Relaxed surfaces of LiAlHPO5 (P-1)

Miller indices refer to the conventional cell with roughly a = 5.0 Å, b = 5.2 Å, c = 7.0 Å, alpha = 106.6°, beta = 109.3°, gamma = 97.9°. A slab's termination, or an adsorbate's site, needn't be the most stable one. Unless it was free, the lattice is the bulk crystal's, which may come from another functional.

A (010) slab (6 Al, 6 H, 6 Li, 30 O and 6 P atoms), relaxed in r2SCAN:
54
Lattice="5.0316 0 0 2.3296 6.6404 0 0 0 30.1058" pbc="T T F"
O 2.05 3.073 7.013
Li 3.78 2.287 7.326
P 1.638 2.854 8.439
O 5.295 2.131 8.563
O 2.736 1.974 9.08
O 1.574 4.179 9.256
H 2.23 6.351 9.309
H 3.415 4.135 9.939
O 6.526 6.625 9.863
Al 4.254 1.855 10.125
O 4.226 3.821 10.38
Al 5.594 5.137 10.436
O 4.317 6.234 11.171
O 0.676 1.746 11.321
O 3.173 1.743 11.741
P 1.85 0.938 11.887
O 6.47 4.689 11.932
Li 3.214 3.749 12.102
Li 4.676 1.665 13.094
O 1.529 0.757 13.385
P 6.042 4.516 13.4
O 4.684 3.787 13.466
O 2.121 3.64 13.972
O 5.993 5.863 14.116
O 3.692 1.732 14.842
H 2.724 5.828 14.758
Al 2.434 0.316 15.053
Al 3.599 3.636 15.053
H 4.474 1.444 15.347
O 3.506 5.54 15.264
O 1.205 1.41 15.99
O 5.077 3.633 16.134
O 2.514 3.485 16.64
P 1.156 2.756 16.706
O 5.669 6.515 16.721
Li 2.522 5.607 17.012
Li 3.984 3.523 18.004
O 5.76 2.583 18.174
P 5.348 6.334 18.219
O 4.025 5.529 18.364
O 6.522 5.526 18.785
O 2.881 1.038 18.934
Al 1.604 2.135 19.67
O 2.972 3.451 19.726
Al 2.944 5.417 19.981
O 0.672 0.647 20.243
H 3.783 3.137 20.167
H 4.968 0.921 20.796
O 5.624 3.094 20.85
O 4.462 5.298 21.025
O 1.903 5.141 21.542
P 5.56 4.418 21.667
Li 3.418 4.985 22.78
O 5.149 4.2 23.093

A (110) slab (8 Al, 8 H, 8 Li, 40 O and 8 P atoms), relaxed in r2SCAN with the first 30 atoms held:
72
Lattice="7.0372 0 0 -0.1872 7.7098 0 0 0 25.3803" pbc="T T F"
O 1.739 5.179 10.6
Li 3.681 5.917 10.793
O 0.466 2.744 10.918
O 5.134 1.614 11.057
P 0.579 6.065 11.11
Al 2.227 3.422 11.209
Al 5.746 3.422 11.209
P 3.876 0.779 11.308
O 6.358 5.23 11.361
O 3.989 4.1 11.5
Li 0.774 0.927 11.625
O 2.716 1.665 11.819
O 3.943 7.335 12.289
H 3.998 4.405 12.426
O 0.999 6.768 12.408
O 1.79 3.787 12.973
H 5.828 6.15 12.954
O 5.884 3.221 13.091
O 0.26 1.18 13.561
Li 2.202 1.918 13.755
O 5.838 6.455 13.88
O 3.468 5.325 14.019
P 6.138 2.066 14.072
Al 0.562 7.133 14.171
Al 4.08 7.133 14.171
O 4.88 1.231 14.323
P 2.21 4.49 14.27
O 2.51 0.101 14.462
Li 6.146 4.638 14.587
O 1.051 5.376 14.781
Li 3.846 3.03 6.396
O 5.141 4.126 6.894
H 1.923 6.313 6.949
O 2.097 3.392 7.085
O 3.428 1.388 7.614
O 1.978 6.779 7.792
O 5.703 0.274 8.008
H 5.725 1.241 7.968
P 2.231 2.277 8.101
O 6.714 5.655 8.105
P 5.446 4.76 8.219
O 0.977 1.395 8.265
Al 3.741 7.475 8.329
Al 0.208 7.357 8.389
Li 2.235 4.822 8.557
O 4.233 5.726 8.629
O 5.611 3.728 9.335
O 2.585 2.961 9.437
O 3.456 0.046 10.015
H 0.418 2.493 9.982
O 0.327 7.251 10.162
O 2.463 3.305 15.218
H 2.559 0.352 15.398
O 6.558 2.8 15.365
O 0.204 7.594 15.943
O 4.215 6.827 16.046
O 5.593 4.83 16.752
Li 0.555 5.733 16.824
Al 2.581 3.198 16.991
O 1.999 1.451 17.115
Al 6.086 3.08 17.051
P 4.38 5.795 17.162
P 0.745 0.569 17.279
O 3.113 4.9 17.275
H 4.289 1.605 17.413
O 4.311 2.572 17.372
O 0.811 3.777 17.588
O 6.586 1.457 17.766
O 0.692 7.163 18.295
H 0.867 4.242 18.431
O 4.686 6.429 18.486
Li 5.98 7.525 18.984

A (01-2) slab (8 Al, 8 H, 8 Li, 40 O and 8 P atoms), relaxed in r2SCAN:
72
Lattice="5.0316 0 0 -1.2694 10.0777 0 0 0 27.2492" pbc="T T F"
O 1.613 8.322 6.913
H 0.468 5.137 6.962
O 0.757 4.441 7.554
Li -0.26 2.885 7.94
P 1.35 8.186 8.347
O 3.635 1.174 8.519
O 1.094 1.513 8.548
O 1.021 6.73 8.848
O 2.737 3.406 8.885
O 0.088 8.956 8.897
Al -0.002 0.057 9.017
Al 1.652 5.001 8.994
P 2.447 1.922 9.165
O 2.593 8.664 9.225
Li -0.867 7.31 9.524
H 3.803 4.991 9.976
O 3.086 5.643 10.071
O 0.547 4.33 10.246
O 2.414 1.629 10.688
O 4.924 0.405 10.82
H 4.144 0.99 10.919
Li 2.568 8.83 11.181
O -0.915 7.557 11.633
O 1.558 7.123 11.707
P 0.555 4.097 11.756
Al 3.014 6.043 11.994
O 0.787 9.391 12.008
Al 1.19 0.987 12.066
O 0.249 2.638 12.097
P 0.415 7.934 12.329
O 1.908 4.508 12.373
O -0.601 4.903 12.355
Li 3.391 3.181 12.801
H 3.228 0.989 13.259
O -0.005 0.339 13.419
O 2.45 1.568 13.362
O 0.349 7.669 13.83
O 2.925 6.44 13.887
H 2.147 7.019 13.99
Li 1.984 4.827 14.449
P 4.961 0.074 14.92
O 0.945 3.106 14.894
O 3.467 3.5 14.876
O 0.095 5.37 15.153
Al -0.847 7.021 15.183
O 3.319 8.695 15.241
Al 2.361 1.965 15.256
O 3.817 0.886 15.542
P -0.211 3.911 15.493
O 1.259 0.451 15.616
Li 1.538 9.256 16.068
H 1.232 7.018 16.33
O 0.452 7.603 16.43
O 2.961 6.38 16.561
O -0.203 3.678 17.003
O 2.289 2.365 17.178
H 1.572 3.018 17.273
Li 1.211 0.699 17.725
O 1.513 9.422 18.025
P 2.928 6.087 18.084
Al 0.346 7.951 18.232
Al 3.724 3.007 18.255
O 4.354 1.278 18.402
O 2.639 4.602 18.364
O -1.014 9.13 18.352
O -0.75 6.496 18.702
O 1.741 6.834 18.73
P 2.756 9.9 18.902
Li 0.604 5.124 19.31
O -0.413 3.568 19.695
H -0.124 2.871 20.287
O 2.493 9.764 20.336

A (1-20) slab (10 Al, 10 H, 10 Li, 50 O and 10 P atoms), relaxed in r2SCAN:
90
Lattice="7.0372 0 0 -2.2274 9.522 0 0 0 26.7202" pbc="T T F"
Li -0.913 4.372 6.612
O 5.167 5.794 7.056
O 0.743 3.95 7.682
H 5.182 1.448 7.797
O 5.538 2.92 7.761
O 5.13 0.43 7.981
O 4.403 7.83 8.224
P 4.852 6.35 8.401
P -0.184 3.082 8.513
Al 4.62 9.497 8.638
O 0.412 1.638 8.723
Li 2.14 4.632 8.659
H -0.312 8.016 8.729
O -0.258 8.995 8.7
Al 3.625 0.143 8.898
O 3.693 5.604 9.112
O -0.967 6.372 9.374
O 3.344 1.736 9.47
O -0.313 3.638 9.967
H 1.4 6.765 10.094
O 1.949 8.657 10.238
O 1.417 5.832 10.342
O 4.346 9.43 10.457
O 2.661 3.696 10.704
Li 0.081 1.901 10.861
P 3.098 2.257 10.884
Al -0.349 5.403 10.866
Al 3.193 5.439 10.919
P 3.207 8.62 11.14
Li -0.755 8.911 11.076
O 3.632 7.185 11.33
H 4.954 3.933 11.377
O 1.952 1.409 11.5
O 4.939 4.904 11.453
O 4.36 2.137 11.741
O -0.424 7.079 11.89
O 0.267 4.561 12.489
O 2.906 9.167 12.522
O -0.288 1.837 12.825
H -0.287 2.815 12.836
O 2.654 5.368 12.807
O -1.187 9.065 13.046
Li 3.14 7.211 13.349
P -0.752 7.604 13.297
Al 1.478 1.327 13.36
Al 4.997 1.327 13.36
P 1.481 4.571 13.424
Li 4.627 4.965 13.371
O 1.916 3.11 13.675
O 3.245 0.816 13.895
O 5.112 6.807 13.913
H 1.017 9.361 13.884
O 4.86 3.009 14.198
O 0.463 7.614 14.231
O 1.154 5.097 14.83
O 5.634 0.516 14.98
O 1.005 1.245 15.22
O 2.828 7.272 15.267
H 2.813 8.242 15.343
O 4.135 4.991 15.39
Li 1.484 3.265 15.644
P 4.56 3.555 15.58
P 6.896 0.396 15.836
Al 4.573 6.736 15.801
Li 2.875 0.752 15.859
Al 1.079 6.772 15.855
O -1.931 8.479 16.017
O 3.42 2.745 16.263
O -0.688 6.344 16.378
O 5.817 3.519 16.482
H -0.671 5.411 16.626
O 1.042 8.538 16.753
O 6.65 0.917 17.25
O 1.697 5.804 17.346
O 4.074 6.572 17.608
Al 6.369 2.51 17.822
O 2.545 1.015 17.997
O 0.988 3.181 18.02
H 1.041 4.16 17.991
Al 3.147 2.679 18.082
Li -1.411 7.544 18.061
P 0.913 9.093 18.207
P 2.915 5.826 18.319
O 3.364 4.345 18.496
O 4.864 2.223 18.739
H 4.812 1.205 18.923
O -0.013 8.226 19.039
O 2.228 9.256 18.959
O 2.6 6.381 19.664
Li 1.642 7.804 20.109
